Relaxed surfaces of Y3In2Ga3O12 (Ia-3d)

Miller indices refer to the conventional cell with roughly a = 12.7 Å. A slab's termination, or an adsorbate's site, needn't be the most stable one. Unless it was free, the lattice is the bulk crystal's, which may come from another functional.

A (110) slab (24 Ga, 16 In, 96 O and 24 Y atoms), relaxed in r2SCAN:
160
Lattice="10.8986 0 0 -3.6329 10.2753 0 0 0 33.0974" pbc="T T F"
O 8.551 4.598 7.182
O 1.577 9.265 7.369
In 6.757 3.942 7.599
In 0.048 8.119 7.856
O 5.192 5.108 8.132
O 0.894 0.821 8.283
O 3.884 1.617 8.579
O -1.736 8.561 8.558
O 9.089 2.319 8.781
Y -0.908 4.443 8.79
O 0.561 6.373 8.82
Ga 10.21 0.946 8.905
Y 3.024 5.501 8.914
O 3.56 7.761 8.966
Ga 2.441 9.217 8.968
O 1.342 3.98 9.338
O 6.489 3.002 9.504
Y 2.498 0.394 9.608
Ga 4.674 2.551 9.856
O 6.463 7.539 9.938
Ga -2.633 7.721 9.926
O 8.579 5.839 10.041
O 0.89 8.865 10.241
O 6.856 0.03 10.262
Y 6.246 5.334 10.254
O 9.554 0.106 10.418
O 4.17 4.273 10.41
Ga 0.879 7.015 10.625
Y 8.131 1.987 10.839
Y 4.657 8.407 10.819
O 2.564 6.422 10.926
Ga 0.925 3.301 10.97
O -0.923 3.581 10.961
O 1.326 1.512 11.292
O 4.092 1.466 11.318
O -2.084 8.925 11.273
O 7.254 4.007 11.889
In 1.803 10.249 11.922
O 5.216 6.356 11.964
O -0.19 6.585 12.033
In -1.812 5.158 12.065
In -3.621 10.273 12.084
In 3.512 5.107 12.248
O 1.738 3.947 12.516
O 6.787 1.418 12.816
O 9.497 1.401 12.937
O 3.092 8.821 12.866
O 5.871 8.87 12.911
Y 2.715 1.88 13.174
Ga 6.307 3.154 13.229
O 8.085 6.685 13.218
Ga 6.276 7.11 13.266
Y -1.016 8.305 13.253
O 4.495 3.539 13.352
O 0.427 10.166 13.624
O -2.286 10.228 13.773
O -1.295 4.382 13.99
Y 8.119 0.007 14.249
O 3.073 5.894 14.174
Ga 9.935 2.56 14.294
Ga 2.632 7.696 14.269
Y 0.921 5.024 14.478
O 0.813 7.387 14.559
O 0.838 2.722 14.685
O 6.733 3.818 14.914
O 5.909 6.388 14.931
Ga 4.51 0.526 15.332
O 3.541 2.096 15.383
Y 8.111 5.729 15.434
O -1.864 7.976 15.376
Ga -2.809 9.58 15.421
Y 4.515 4.442 15.499
O 3.59 8.514 15.636
O 6.302 0.758 15.706
O 8.982 1.73 15.655
O 6.284 9.461 15.762
O -0.551 5.544 16.263
O 2.294 4.518 16.354
In -0.043 7.594 16.529
In 5.375 7.669 16.545
In 1.774 2.456 16.568
In 7.191 2.532 16.552
O 0.478 9.656 16.743
O 1.265 0.407 16.835
O 8.1 4.324 17.336
O 4.485 5.895 17.391
O 7.165 6.868 17.442
O 5.406 3.376 17.462
Y 2.699 9.58 17.599
Y 9.927 0.592 17.664
O -0.047 2.839 17.722
Ga -0.992 4.443 17.677
O 1.724 7.234 17.715
Ga 2.693 5.664 17.765
O 7.725 1.25 18.166
O 4.917 8.956 18.184
O -0.978 7.859 18.412
O 2.629 2.25 18.538
Y -0.895 10.162 18.62
Ga 4.448 2.558 18.829
Y 6.303 5.144 18.849
Ga 8.119 7.698 18.804
O 4.889 0.757 18.924
O -3.112 9.52 19.108
O -0.469 5.091 19.325
O 2.243 5.029 19.474
O 2.679 8.677 19.745
Ga 8.093 1.972 19.831
Y 0.8 3.167 19.844
O 9.901 1.548 19.88
Y 0.898 7.018 19.923
Ga 4.49 8.292 19.868
O 4.909 3.683 20.231
O 7.688 3.732 20.187
O 7.681 6.538 20.161
O 4.97 6.556 20.282
O -0.078 9.085 20.581
In 1.696 10.245 20.849
In 0.004 0.02 21.032
In -1.804 5.136 21.013
O 7.033 1.219 21.134
O 1.627 1.447 21.065
In 3.62 5.111 21.176
O 5.438 9.145 21.209
O -0.268 3.787 21.825
O 2.276 6.604 21.779
O -0.49 6.65 21.806
Ga -0.891 8.439 22.127
O -2.739 8.719 22.136
O 4.381 1.285 22.172
Y 6.473 3.269 22.279
Y 6.315 7.125 22.258
Ga 2.696 1.877 22.472
O 7.738 5.243 22.68
O 2.354 9.411 22.688
Y 8.062 0.196 22.843
O 5.04 5.167 22.835
O 2.706 3.727 22.857
O 10.395 0.702 23.056
O 8.28 2.401 23.159
Ga -0.816 2.583 23.172
Ga 2.858 7.689 23.242
Y 0.682 5.531 23.489
O 4.672 8.14 23.593
O -0.475 9.118 23.759
O 5.377 2.624 24.131
Ga 4.257 4.08 24.129
Y 4.84 0.364 24.183
Ga 8.393 6.084 24.193
O 2.378 1.236 24.277
O 7.273 7.457 24.316
Y -2.725 9.58 24.307
O 0.081 3.423 24.54
O 2.067 6.754 24.518
O -0.922 5.958 24.814
O 3.376 10.246 24.965
In 1.865 2.981 25.242
In 4.941 9.079 25.498
O 3.393 4.127 25.728
O 6.734 9.736 25.915
